Relaxed structures from a DFT study of interstitial Ni at the threading screw (c-type) dislocation in GaN (P63mc)

They can include metastable forms and reference structures, such as a clean host or a free molecule. Learned potentials proposed many of the starting structures, and made any amorphous part.

The defect in the dipole's cell (Ga336N336Ni, charge -1, net moment 1 μB), relaxed in r2SCAN:
673
Lattice="17.5781 -19.2567 2.5678 20.6375 19.2567 -2.5087 0 0 10.3674" pbc="T T T"
N 15.413 13.266 -1.407
N 16.978 10.519 -1.346
N 23.315 10.57 -1.301
N 24.901 13.334 -1.286
N 20.145 10.55 -1.244
N 18.56 13.306 -1.192
N 21.73 13.325 -1.159
N 23.303 16.095 -0.986
Ga 13.75 8.692 -0.923
Ga 26.52 8.735 -0.879
N 20.137 16.081 -0.946
Ga 15.357 11.433 -0.808
Ga 15.343 5.946 -0.663
Ga 24.913 6 -0.677
Ga 16.945 8.694 -0.688
Ga 23.326 8.735 -0.665
Ga 24.926 11.482 -0.727
Ga 20.136 8.716 -0.6
Ga 18.54 11.455 -0.622
Ga 21.732 11.473 -0.596
Ga 16.945 14.204 -0.579
Ga 18.541 5.96 -0.514
Ga 21.73 5.978 -0.517
Ga 20.133 14.212 -0.46
Ga 23.325 14.224 -0.505
Ga 23.318 3.24 -0.361
Ga 16.95 3.212 -0.333
Ga 20.139 3.224 -0.288
N 4.247 3.241 -0.243
Ga 18.538 16.958 -0.243
Ga 21.715 16.966 -0.22
Ga 12.196 0.464 0.021
Ga 15.38 0.468 -0.011
Ga 18.559 0.47 -0.004
Ga 21.719 0.48 -0.005
N 7.493 3.229 0.062
N 32.757 3.218 0.082
N 9.264 0.391 0.236
Ga 2.629 2.29 0.241
Ga 23.382 -2.268 0.352
Ga 5.826 2.288 0.359
Ga 34.42 2.258 0.425
N 28.287 -3.184 0.466
Ga 13.825 -2.281 0.483
N 9.049 5.945 0.501
N 31.224 5.998 0.514
Ga 26.58 -2.259 0.571
Ni 29.925 0.434 0.657
N 29.484 3.348 0.713
N 10.617 8.695 0.689
Ga 24.976 -5.026 0.765
N 8.95 -3.141 0.782
N 10.737 3.212 0.807
N 29.655 8.754 0.755
N 7.433 -5.918 0.927
Ga 12.244 -5.019 0.915
Ga 10.636 -2.239 0.942
Ga 9.049 2.386 0.874
Ga 31.159 2.457 0.933
Ga 7.391 5.031 0.875
Ga 32.864 5.043 0.894
N 28.023 6.035 0.943
N 12.219 5.94 0.968
N 13.791 8.689 1.032
Ga 26.565 -7.792 1.069
N 31.463 -3.239 1.121
Ga 8.983 7.776 1.146
N 26.469 8.765 1.076
N 15.397 11.422 1.145
Ga 10.651 -7.765 1.154
Ga 28.159 -5.01 1.164
N 24.894 11.512 1.229
N 5.82 -3.16 1.321
N 26.406 3.287 1.326
N 15.368 5.917 1.293
N 24.865 6.005 1.276
N 16.964 8.679 1.265
N 23.298 8.744 1.288
N 18.554 11.462 1.331
Ga 29.741 -7.8 1.435
Ga 9.065 -4.979 1.371
N 13.796 3.136 1.435
Ga 10.581 5.023 1.389
Ga 29.665 5.125 1.366
N 18.545 5.932 1.44
N 21.715 5.958 1.437
N 20.133 8.71 1.353
N 21.721 11.489 1.357
N 16.982 14.218 1.375
N 23.31 14.26 1.45
Ga 7.479 -7.764 1.508
N 34.552 -3.179 1.518
N 27.905 0.567 1.478
Ga 12.161 7.783 1.531
N 20.141 14.239 1.494
Ga 29.878 -2.293 1.608
N 16.964 3.165 1.624
N 23.298 3.202 1.594
Ga 28.098 7.849 1.564
Ga 13.756 10.531 1.636
Ga 31.362 -5.077 1.663
N 7.168 -0.369 1.668
N 20.138 3.183 1.667
Ga 26.517 10.588 1.726
N 18.558 16.997 1.712
N 21.72 17.006 1.735
Ga 5.879 -5.027 1.791
N 4.178 -0.388 1.812
N 33.093 -0.342 1.841
Ga 28.018 2.367 1.837
Ga 26.491 5.121 1.825
Ga 15.345 7.779 1.833
Ga 15.378 13.239 1.831
Ga 7.401 -2.249 1.895
N 1.057 -0.408 1.859
N 36.151 -0.409 1.923
N 15.407 0.395 1.944
N 24.904 0.429 1.913
Ga 13.749 5.026 1.864
Ga 24.914 7.841 1.854
Ga 16.954 10.518 1.887
Ga 23.328 10.574 1.93
Ga 24.928 13.329 1.943
N 12.249 0.291 1.976
N 18.574 0.419 1.951
N 21.742 0.429 1.951
Ga 18.543 7.788 1.992
Ga 21.732 7.811 1.999
Ga 20.139 10.548 1.986
Ga 18.546 13.285 2.036
Ga 32.941 -2.255 2.138
Ga 12.227 2.22 2.053
Ga 16.946 5.04 2.091
Ga 23.324 5.071 2.074
Ga 21.733 13.308 2.071
Ga 4.255 -2.277 2.194
N 20.198 -2.328 2.248
N 30.279 -0.533 2.178
Ga 24.915 2.331 2.244
N 2.625 2.355 2.197
Ga 20.14 5.052 2.155
Ga 23.325 16.062 2.243
N 15.376 -16.032 2.338
N 18.605 -16.021 2.265
N 17.011 -2.336 2.274
N 23.392 -2.325 2.31
Ga 8.809 0.347 2.312
Ga 15.377 2.288 2.313
N 5.807 2.382 2.308
Ga 20.131 16.043 2.283
N 13.835 -2.359 2.434
Ga 18.557 2.3 2.388
Ga 21.739 2.311 2.378
N 34.461 2.372 2.387
N 16.997 -13.29 2.521
N 20.209 -13.285 2.519
N 18.609 -5.072 2.481
N 21.804 -5.068 2.52
N 26.623 -2.329 2.543
N 18.605 -10.549 2.614
N 17.009 -7.812 2.636
N 20.208 -7.81 2.615
N 15.417 -5.078 2.587
Ga 26.587 -0.373 2.62
Ga 2.62 0.465 2.598
Ga 5.725 0.476 2.591
N 13.788 -13.284 2.685
N 23.422 -13.294 2.694
N 15.403 -10.549 2.7
N 21.811 -10.549 2.686
N 23.407 -7.807 2.748
N 24.999 -5.056 2.719
Ga 16.999 -0.453 2.694
Ga 20.169 -0.446 2.689
Ga 23.347 -0.431 2.697
Ga 34.602 0.461 2.707
Ga 37.703 0.459 2.68
Ga 17.005 -16.973 2.818
N 13.814 -7.809 2.806
Ga 13.843 -0.457 2.752
Ga 31.647 0.594 2.773
N 8.965 2.272 2.831
N 31.263 2.517 2.844
N 7.421 5.059 2.828
N 32.863 5.127 2.848
N 25.01 -10.562 2.913
N 12.203 -10.524 2.931
N 12.233 -5.085 2.867
N 10.681 -2.417 2.902
N 26.592 -7.821 3.023
Ga 18.612 -3.201 2.97
Ga 21.796 -3.191 2.995
Ga 4.205 3.214 2.983
Ga 18.603 -14.221 3.073
N 10.612 -7.76 3.111
N 28.18 -5.103 3.117
Ga 15.443 -3.208 3.066
Ga 24.992 -3.156 3.144
Ga 10.719 -0.531 3.109
N 9.029 7.762 3.104
Ga 15.41 -14.229 3.152
Ga 21.79 -14.221 3.153
Ga 20.199 -11.466 3.246
Ga 17.026 -5.959 3.205
Ga 20.205 -5.952 3.176
Ga 17.013 -11.471 3.252
Ga 18.611 -8.713 3.261
Ga 21.793 -8.708 3.32
Ga 23.386 -5.943 3.297
N 9.012 -4.983 3.332
Ga 7.378 3.18 3.275
Ga 32.928 3.27 3.325
N 29.628 5.08 3.319
Ga 13.827 -11.463 3.411
Ga 23.379 -11.472 3.403
Ga 15.43 -8.717 3.353
N 29.784 -7.811 3.392
Ga 13.854 -5.969 3.391
Ga 12.303 -3.236 3.369
N 10.626 4.969 3.351
Ga 24.967 -8.721 3.53
N 7.433 -7.74 3.466
N 29.87 -2.608 3.542
N 12.203 7.747 3.489
N 28.063 7.824 3.521
Ga 12.24 -8.695 3.586
Ga 26.54 -5.971 3.583
N 31.433 -5.125 3.611
N 13.792 10.52 3.592
Ga 10.65 -11.443 3.709
Ga 10.657 -5.925 3.736
N 5.846 -4.972 3.749
Ga 28.133 -3.27 3.675
Ga 8.978 5.924 3.726
Ga 31.291 5.967 3.743
N 26.486 10.581 3.681
N 27.971 2.299 3.793
N 13.795 4.983 3.821
N 26.456 5.076 3.781
N 15.377 7.759 3.789
N 24.891 7.822 3.808
N 16.972 10.526 3.839
N 15.388 13.284 3.783
Ga 9.064 -8.678 3.916
Ga 28.148 -8.719 3.859
N 7.432 -2.166 3.854
Ga 29.65 3.23 3.908
N 18.554 7.776 3.945
Ga 10.571 8.695 3.917
N 20.143 10.551 3.939
N 23.313 10.573 3.884
N 24.897 13.338 3.898
Ga 29.746 -5.969 4.012
Ga 9.082 -3.159 3.987
Ga 29.801 -0.7 4.013
N 12.24 2.177 3.998
Ga 10.564 3.137 4
N 16.965 5.01 4.046
N 23.301 5.047 4.029
N 21.724 7.799 3.952
Ga 29.701 8.734 3.983
N 18.556 13.305 3.99
N 21.726 13.327 4.025
N 32.989 -2.261 4.085
N 4.259 -2.228 4.15
N 20.137 5.027 4.108
Ga 7.479 -5.92 4.156
N 24.869 2.294 4.199
Ga 12.153 5.93 4.195
Ga 28.103 5.993 4.183
N 20.124 16.083 4.239
N 23.297 16.098 4.199
N 15.38 2.247 4.267
N 18.554 2.265 4.342
N 21.722 2.277 4.333
Ga 13.749 8.694 4.26
Ga 26.517 8.743 4.308
Ga 31.407 -3.337 4.372
Ga 15.348 11.443 4.376
Ga 5.899 -3.17 4.547
N 5.854 0.538 4.523
Ga 15.343 5.947 4.521
Ga 24.914 6 4.51
Ga 16.942 8.697 4.496
Ga 23.324 8.736 4.52
Ga 24.923 11.485 4.459
N 16.972 -0.49 4.649
N 20.151 -0.483 4.642
N 26.414 -0.472 4.616
N 2.656 0.506 4.551
N 37.696 0.498 4.634
Ga 26.5 3.266 4.55
Ga 20.135 8.716 4.584
Ga 18.538 11.455 4.562
Ga 21.73 11.474 4.589
Ga 16.941 14.198 4.601
Ga 34.526 -3.23 4.729
N 13.774 -0.507 4.708
N 23.306 -0.481 4.65
N 31.374 0.455 4.728
N 34.538 0.491 4.662
Ga 13.742 3.2 4.658
Ga 18.541 5.961 4.67
Ga 21.731 5.979 4.667
Ga 20.129 14.212 4.725
Ga 23.322 14.226 4.679
N 17.018 -16.908 4.776
Ga 28.047 0.496 4.814
Ga 23.324 3.244 4.823
N 18.594 -3.227 4.925
Ga 7.509 -0.401 4.908
N 4.252 3.241 4.94
Ga 16.952 3.212 4.851
Ga 20.142 3.224 4.896
Ga 18.519 16.951 4.946
N 18.607 -14.169 5.028
N 15.39 -3.23 5.023
N 21.795 -3.226 4.952
Ga 4.264 -0.447 5.048
Ga 21.706 16.966 4.965
N 15.412 -14.164 5.107
N 21.801 -14.166 5.107
N 20.207 -5.965 5.13
N 25 -3.224 5.107
Ga 1.07 -0.46 5.093
Ga 32.934 -0.508 5.11
N 10.465 -0.403 5.09
Ga 24.894 0.511 5.11
N 17.007 -11.435 5.205
N 20.207 -11.437 5.199
N 18.608 -8.701 5.214
N 17.003 -5.964 5.159
Ga 36.112 -0.478 5.162
Ga 12.197 0.464 5.205
Ga 15.383 0.468 5.173
Ga 18.565 0.471 5.179
Ga 21.738 0.482 5.177
N 7.495 3.229 5.246
N 15.405 -8.696 5.306
N 21.81 -8.707 5.274
N 13.795 -5.957 5.347
N 23.411 -5.969 5.253
N 12.166 -3.201 5.332
N 32.851 3.237 5.269
N 23.406 -11.453 5.357
N 13.81 -11.421 5.365
N 9.264 0.391 5.421
Ga 2.637 2.29 5.426
Ga 18.609 -16.044 5.493
N 12.2 -8.689 5.542
N 25.006 -8.73 5.486
N 26.601 -5.982 5.543
Ga 17.006 -2.282 5.503
Ga 20.192 -2.278 5.475
Ga 23.377 -2.263 5.536
Ga 5.829 2.287 5.543
Ga 15.434 -16.043 5.559
N 28.202 -3.223 5.636
Ga 34.482 2.263 5.61
Ga 20.195 -13.293 5.749
N 10.608 -11.441 5.666
N 10.591 -5.925 5.696
Ga 18.61 -5.032 5.71
Ga 21.795 -5.028 5.749
Ga 13.825 -2.28 5.667
Ga 26.55 -2.243 5.735
N 9.05 5.944 5.685
N 31.243 5.971 5.7
Ga 17.017 -13.294 5.751
Ga 18.608 -10.54 5.845
N 28.195 -8.736 5.816
Ga 20.203 -7.786 5.845
Ga 15.426 -5.034 5.817
Ga 13.847 -13.273 5.917
Ga 23.375 -13.303 5.921
Ga 15.429 -10.535 5.931
Ga 21.791 -10.543 5.915
N 9.02 -8.683 5.872
Ga 17.02 -7.786 5.866
Ga 24.974 -5.019 5.944
Ga 31.287 2.211 5.858
N 29.617 3.204 5.86
N 10.617 8.692 5.872
N 29.66 8.738 5.939
Ga 13.834 -7.784 6.037
Ga 23.387 -7.788 5.976
N 29.789 -5.965 5.971
N 8.949 -3.139 5.967
N 10.738 3.211 5.991
Ga 24.974 -10.56 6.141
N 7.431 -5.915 6.112
Ga 12.244 -5.017 6.099
Ga 10.635 -2.239 6.127
Ga 9.05 2.385 6.058
Ga 7.392 5.03 6.059
Ga 32.881 5.022 6.09
N 28.073 5.969 6.137
Ga 12.24 -10.532 6.161
N 12.22 5.939 6.152
N 13.793 8.686 6.215
Ga 10.651 -7.761 6.339
Ga 26.558 -7.797 6.252
Ga 28.13 -5.032 6.349
N 31.404 -3.195 6.298
Ga 8.983 7.774 6.33
N 26.487 8.738 6.263
N 15.395 11.425 6.327
N 16.965 8.679 6.449
N 24.901 11.502 6.413
N 5.816 -3.158 6.506
N 26.492 3.181 6.504
Ga 29.719 5.01 6.53
N 15.37 5.915 6.477
N 24.899 5.964 6.463
N 20.139 8.704 6.537
N 23.312 8.727 6.473
N 18.559 11.455 6.515
N 21.727 11.483 6.541
Ga 29.738 -7.796 6.615
Ga 9.064 -4.977 6.555
Ga 29.705 -2.281 6.609
N 13.798 3.135 6.619
Ga 10.582 5.022 6.573
N 18.55 5.93 6.624
N 21.728 5.949 6.621
N 16.992 14.203 6.554
N 23.313 14.257 6.633
Ga 7.477 -7.761 6.693
N 34.539 -3.187 6.685
Ga 12.162 7.782 6.714
Ga 28.116 7.805 6.745
N 20.144 14.236 6.678
N 28.224 0.349 6.804
N 16.969 3.164 6.808
N 23.329 3.185 6.781
Ga 13.758 10.527 6.821
Ga 31.329 -5.05 6.853
N 7.165 -0.367 6.853
N 20.149 3.179 6.852
Ga 26.524 10.571 6.908
N 18.555 16.992 6.9
N 21.72 17.005 6.919
Ga 5.877 -5.025 6.976
N 1.032 -0.407 7.047
N 4.169 -0.387 6.997
Ga 28.141 2.292 6.987
Ga 13.75 5.025 7.048
Ga 26.528 5.054 6.998
Ga 15.347 7.778 7.017
Ga 24.929 7.815 7.035
Ga 15.376 13.245 7.009
Ga 7.399 -2.248 7.079
N 32.915 -0.412 7.065
N 36.085 -0.416 7.117
N 29.497 -0.34 7.138
N 15.41 0.395 7.128
N 18.582 0.418 7.135
N 21.763 0.424 7.133
N 24.957 0.408 7.077
Ga 16.954 10.519 7.069
Ga 23.334 10.563 7.113
Ga 24.931 13.322 7.126
N 12.25 0.29 7.16
Ga 12.228 2.22 7.237
Ga 18.546 7.786 7.176
Ga 21.739 7.804 7.183
Ga 20.144 10.543 7.17
Ga 18.551 13.277 7.221
Ga 32.917 -2.326 7.326
Ga 16.949 5.039 7.275
Ga 20.146 5.049 7.338
Ga 23.338 5.057 7.26
Ga 21.737 13.304 7.254
N 18.619 -16.018 7.448
Ga 4.251 -2.276 7.378
N 20.202 -2.328 7.431
Ga 24.946 2.304 7.435
N 2.62 2.354 7.382
Ga 23.326 16.06 7.426
N 15.414 -16.02 7.516
N 17.013 -2.336 7.457
N 23.402 -2.331 7.497
Ga 8.807 0.347 7.497
Ga 15.38 2.288 7.497
N 5.805 2.382 7.492
Ga 20.132 16.043 7.467
N 13.836 -2.359 7.618
Ga 18.563 2.299 7.572
Ga 21.752 2.306 7.562
N 34.443 2.339 7.569
N 17.005 -13.284 7.706
N 20.213 -13.284 7.703
N 18.609 -5.071 7.664
N 21.804 -5.068 7.704
N 26.627 -2.392 7.714
N 18.607 -10.547 7.798
N 17.009 -7.81 7.82
N 20.208 -7.809 7.799
N 15.417 -5.078 7.771
Ga 26.54 -0.476 7.844
Ga 31.336 0.439 7.834
Ga 2.605 0.464 7.782
Ga 5.719 0.477 7.775
N 13.799 -13.28 7.874
N 23.423 -13.294 7.878
N 21.812 -10.55 7.869
N 15.405 -10.546 7.885
N 23.406 -7.811 7.931
N 24.997 -5.069 7.901
Ga 13.845 -0.458 7.936
Ga 17.003 -0.453 7.877
Ga 20.179 -0.446 7.871
Ga 23.365 -0.437 7.881
Ga 34.489 0.433 7.881
Ga 37.661 0.453 7.862
N 31.227 2.333 7.888
Ga 17.025 -16.971 8.004
N 13.813 -7.811 7.991
N 8.964 2.272 8.015
N 7.42 5.059 8.012
N 32.84 5.055 8.046
N 25.01 -10.565 8.096
N 12.203 -10.531 8.117
N 12.233 -5.087 8.051
N 10.681 -2.418 8.086
N 26.59 -7.829 8.207
Ga 18.614 -3.201 8.155
Ga 21.799 -3.192 8.18
Ga 4.201 3.213 8.167
Ga 15.422 -14.225 8.338
Ga 18.608 -14.219 8.258
Ga 21.792 -14.221 8.338
N 10.611 -7.765 8.296
N 28.178 -5.133 8.306
Ga 15.443 -3.208 8.25
Ga 24.991 -3.179 8.344
Ga 10.719 -0.532 8.292
N 9.028 7.762 8.288
Ga 17.016 -11.469 8.436
Ga 20.199 -11.466 8.43
Ga 18.612 -8.711 8.445
Ga 17.026 -5.959 8.389
Ga 20.205 -5.952 8.36
Ga 15.43 -8.716 8.538
Ga 21.792 -8.71 8.504
Ga 23.383 -5.949 8.481
N 9.012 -4.986 8.516
N 29.877 -2.62 8.543
Ga 7.376 3.18 8.458
Ga 32.837 3.161 8.467
N 10.625 4.969 8.535
N 29.638 5.014 8.492
Ga 13.829 -11.465 8.597
Ga 23.379 -11.473 8.587
N 29.786 -7.82 8.573
N 7.435 -7.748 8.65
Ga 13.853 -5.971 8.575
Ga 12.303 -3.237 8.553
Ga 24.965 -8.725 8.715
N 12.203 7.746 8.673
N 28.07 7.804 8.7
Ga 12.239 -8.7 8.77
Ga 26.534 -5.984 8.775
N 31.42 -5.112 8.8
N 13.795 10.517 8.777
Ga 10.651 -11.465 8.892
Ga 10.656 -5.929 8.92
N 5.848 -4.975 8.933
Ga 28.155 -3.309 8.856
N 27.936 2.29 8.935
Ga 8.977 5.923 8.909
Ga 31.28 5.942 8.922
N 26.49 10.574 8.863
Ga 28.148 -8.723 9.042
N 7.432 -2.167 9.037
N 13.794 4.983 9.005
N 26.453 5.065 8.951
N 15.378 7.757 8.973
N 24.893 7.818 8.988
Ga 9.064 -8.69 9.1
Ga 29.52 -0.855 9.079
Ga 29.636 3.174 9.124
N 18.557 7.774 9.128
N 21.726 7.797 9.135
Ga 10.571 8.695 9.101
Ga 29.751 -5.987 9.201
Ga 9.082 -3.161 9.171
N 12.239 2.177 9.181
Ga 10.563 3.137 9.184
N 16.965 5.01 9.229
N 23.302 5.042 9.212
Ga 29.702 8.725 9.165
Ga 7.48 -5.925 9.339
N 33.013 -2.325 9.263
N 4.259 -2.229 9.334
N 20.137 5.026 9.291
N 24.864 2.274 9.388
Ga 12.153 5.929 9.379
Ga 28.106 5.972 9.355
Ga 31.379 -3.308 9.547
N 15.378 2.246 9.45
N 18.552 2.264 9.525
N 21.716 2.274 9.514
Ga 5.899 -3.172 9.73
N 31.218 0.005 9.69
N 2.65 0.505 9.733
N 5.852 0.538 9.706
Ga 26.48 3.279 9.745
N 26.287 -0.565 9.775
N 16.968 -0.492 9.831
N 20.139 -0.487 9.824
N 23.274 -0.489 9.83
N 34.491 0.488 9.823
N 37.679 0.496 9.813
Ga 13.741 3.199 9.841
Ga 34.536 -3.256 9.927
N 13.772 -0.508 9.891
N 17.005 -16.914 9.961
Ga 27.826 0.55 9.963
N 18.593 -3.229 10.109
N 21.796 -3.23 10.136
Ga 7.508 -0.401 10.091
N 18.602 -14.174 10.212
N 15.389 -3.232 10.207
Ga 4.261 -0.446 10.23
N 15.402 -14.183 10.293
N 21.799 -14.167 10.291
N 17.002 -5.968 10.343
N 20.206 -5.968 10.314
N 25.011 -3.24 10.306
Ga 1.06 -0.458 10.273
Ga 32.91 -0.546 10.255
Ga 36.086 -0.47 10.335
N 10.464 -0.403 10.273
Ga 24.846 0.498 10.33
N 17.003 -11.443 10.39
N 20.205 -11.44 10.383
N 18.606 -8.705 10.398
N 23.411 -5.974 10.437
N 23.406 -11.453 10.541
N 15.402 -8.706 10.491
N 21.809 -8.709 10.458
N 13.795 -5.961 10.531
N 12.166 -3.203 10.516
N 13.8 -11.447 10.551
Ga 15.407 -16.066 10.747
Ga 18.598 -16.05 10.677
N 12.198 -8.699 10.726
N 25.01 -8.727 10.671
N 26.615 -5.972 10.734
Ga 17.005 -2.283 10.686
Ga 20.192 -2.28 10.659
N 10.607 -11.462 10.848
Ga 17.007 -13.304 10.934
Ga 20.191 -13.296 10.932
N 10.592 -5.929 10.879
Ga 18.609 -5.035 10.894
Ga 21.795 -5.031 10.933
Ga 18.604 -10.545 11.029
N 28.197 -8.738 11
Ga 20.202 -7.788 11.029
Ga 15.425 -5.036 11.001
Ga 13.824 -13.31 11.096
Ga 23.374 -13.304 11.105
Ga 15.42 -10.549 11.114
Ga 21.79 -10.544 11.099
N 9.021 -8.691 11.056
Ga 17.016 -7.791 11.05
Ga 13.832 -7.789 11.221
Ga 23.386 -7.79 11.161
N 29.802 -5.973 11.158
Ga 24.975 -10.559 11.325
Ga 12.236 -10.544 11.343
